Relaxed structures: P63/mmc MoTe2(0001) on P-3m1 SnS2(0001)

1 cell of MoTe2(0001) on 1 of SnS2(0001), with [1-210] along [11-20]; the film is strained by +3.3% and +3.3% in the plane and −2.0% along its normal. The learned potential PET-MAD placed the film on the substrate, for up to three pairs of terminations. DFT then relaxed up to 6 Å on each side of the interface, with the rest of the substrate held and the rest of the film rigid, and the same atoms of each slab alone.

The interface (4 Mo, 8 S, 4 Sn and 8 Te atoms), relaxed in r2SCAN+rVV10:
24
Lattice="3.6639 0 0 -1.832 3.1731 0 0 0 61.44" pbc="T T F"
S 1.834 1.06 6.711
Sn 0.002 0.003 8.175
S 0 2.118 9.638
S 1.832 1.058 12.636
Sn 0 0 14.099
S 0 2.115 15.563
S 1.832 1.058 18.564
Sn 0 0 20.027
S 0 2.115 21.491
S 1.823 1.07 24.445
Sn 3.656 0.012 25.899
S -0.006 2.127 27.367
Te -0.009 0.021 30.527
Mo 1.822 1.079 32.274
Te -0.009 0.021 34.022
Te 1.816 1.086 37.417
Mo -0.016 0.028 39.179
Te 1.817 1.085 40.939
Te -0.013 0.036 44.399
Mo 1.819 1.093 46.161
Te -0.012 0.034 47.922
Te 1.815 1.09 51.288
Mo -0.018 0.032 53.044
Te 1.816 1.09 54.8

The strained slab of P63/mmc MoTe2(0001) alone (4 Mo and 8 Te atoms), relaxed in r2SCAN+rVV10:
12
Lattice="3.6639 0 0 -1.832 3.1731 0 0 0 38.4" pbc="T T F"
Te 3.644 0.033 7.07
Mo 1.811 1.092 8.826
Te 3.644 0.033 10.581
Te 1.816 1.088 13.948
Mo -0.016 0.03 15.709
Te 1.817 1.087 17.47
Te -0.014 0.038 20.93
Mo 1.819 1.095 22.692
Te -0.012 0.036 24.453
Te 1.815 1.092 27.819
Mo -0.018 0.034 29.575
Te 1.816 1.092 31.33
